Relaxed surfaces of TlSnTe2 (P-3m1)

Miller indices refer to the conventional cell with roughly a = 4.3 Å, c = 8.2 Å. A slab's termination, or an adsorbate's site, needn't be the most stable one. Unless it was free, the lattice is the bulk crystal's, which may come from another functional.

A (0001) slab (2 Sn, 4 Te and 2 Tl atoms), relaxed in RPBE:
8
Lattice="4.4297 0 0 0 7.6724 0 0 0 22.8872" pbc="T T F"
Tl 0 7.507 7.593
Te 0 2.509 9.55
Te 2.215 6.401 9.748
Sn 2.215 3.678 11.329
Sn 0 0.158 11.559
Te 0 5.107 13.139
Te 2.215 1.327 13.337
Tl 2.215 4.002 15.295

A (0001) slab with H added as an adsorbate (1 H, 4 Sn, 8 Te and 4 Tl atoms), relaxed in RPBE with the first 10 atoms held:
17
Lattice="4.4297 7.6724 0 -4.4297 7.6724 0 0 0 22.8872" pbc="T T F"
Tl 0 7.507 6.343
Tl 0 15.179 6.343
Te 0 2.509 8.3
Te 0 10.181 8.3
Te -2.215 6.401 8.498
Te 2.215 6.401 8.498
Sn -2.215 11.351 10.079
Sn 2.215 11.351 10.079
Sn 0 0.158 10.309
Sn 0 7.83 10.309
Te 0.011 5.094 11.932
Te -2.174 9.002 12.135
Te 2.174 9 12.134
Te 0.003 12.522 12.502
H 0.011 14.13 13.025
Tl -1.912 3.762 14.278
Tl 1.925 3.763 14.284

A (0001) slab with H added as an adsorbate (1 H, 4 Sn, 8 Te and 4 Tl atoms), relaxed in RPBE with the first 10 atoms held:
17
Lattice="4.4297 7.6724 0 -4.4297 7.6724 0 0 0 22.8872" pbc="T T F"
Tl 0 7.507 6.343
Tl 0 15.179 6.343
Te 0 2.509 8.3
Te 0 10.181 8.3
Te -2.215 6.401 8.498
Te 2.215 6.401 8.498
Sn -2.215 11.351 10.079
Sn 2.215 11.351 10.079
Sn 0 0.158 10.309
Sn 0 7.83 10.309
Te 0 5.123 11.901
Te 0 12.728 11.933
Te -2.419 9.106 12.301
Te 2.419 9.106 12.301
H 0 1.551 12.538
Tl -2.186 4.22 14.131
Tl 2.186 4.22 14.131

A (0001) slab with H added as an adsorbate (1 H, 4 Sn, 8 Te and 4 Tl atoms), relaxed in RPBE with the first 10 atoms held:
17
Lattice="4.4297 7.6724 0 -4.4297 7.6724 0 0 0 22.8872" pbc="T T F"
Tl 0 7.507 6.343
Tl 0 15.179 6.343
Te 0 2.509 8.3
Te 0 10.181 8.3
Te -2.215 6.401 8.498
Te 2.215 6.401 8.498
Sn -2.215 11.351 10.079
Sn 2.215 11.351 10.079
Sn 0 0.158 10.309
Sn 0 7.83 10.309
Te 0.009 5.084 11.957
Te -0.009 12.756 11.957
Te 2.215 8.972 12.17
Te -2.215 8.978 12.335
H -2.215 7.298 12.574
Tl -2.215 3.985 14.116
Tl 2.215 6.212 14.056

A (0001) slab with OH added as an adsorbate (1 H, 1 O, 4 Sn, 8 Te and 4 Tl atoms), relaxed in RPBE with the first 10 atoms held:
18
Lattice="4.4297 7.6724 0 -4.4297 7.6724 0 0 0 22.8872" pbc="T T F"
Tl 0 7.507 6.343
Tl 0 15.179 6.343
Te 0 2.509 8.3
Te 0 10.181 8.3
Te -2.215 6.401 8.498
Te 2.215 6.401 8.498
Sn -2.215 11.351 10.079
Sn 2.215 11.351 10.079
Sn 0 0.158 10.309
Sn 0 7.83 10.309
Te 0 12.745 11.72
Te 0 5.044 11.805
Te -2.219 9.02 12.031
Te 2.219 9.02 12.031
Tl -2.021 3.847 14.466
Tl 2.021 3.847 14.466
H 0 1.964 15.375
O 0 2.935 15.44

A (0001) slab (4 Sn, 8 Te and 4 Tl atoms), relaxed in RPBE with the first 10 atoms held:
16
Lattice="4.4297 7.6724 0 -4.4297 7.6724 0 0 0 22.8872" pbc="T T F"
Tl 0 7.507 6.343
Tl 0 15.179 6.343
Te 0 2.509 8.3
Te 0 10.181 8.3
Te -2.215 6.401 8.498
Te 2.215 6.401 8.498
Sn -2.215 11.351 10.079
Sn 2.215 11.351 10.079
Sn 0 0.158 10.309
Sn 0 7.83 10.309
Te 0 5.092 11.9
Te 0 12.765 11.9
Te -2.215 9.01 12.086
Te 2.215 9.01 12.086
Tl -2.216 4.013 14.058
Tl 2.216 4.013 14.058
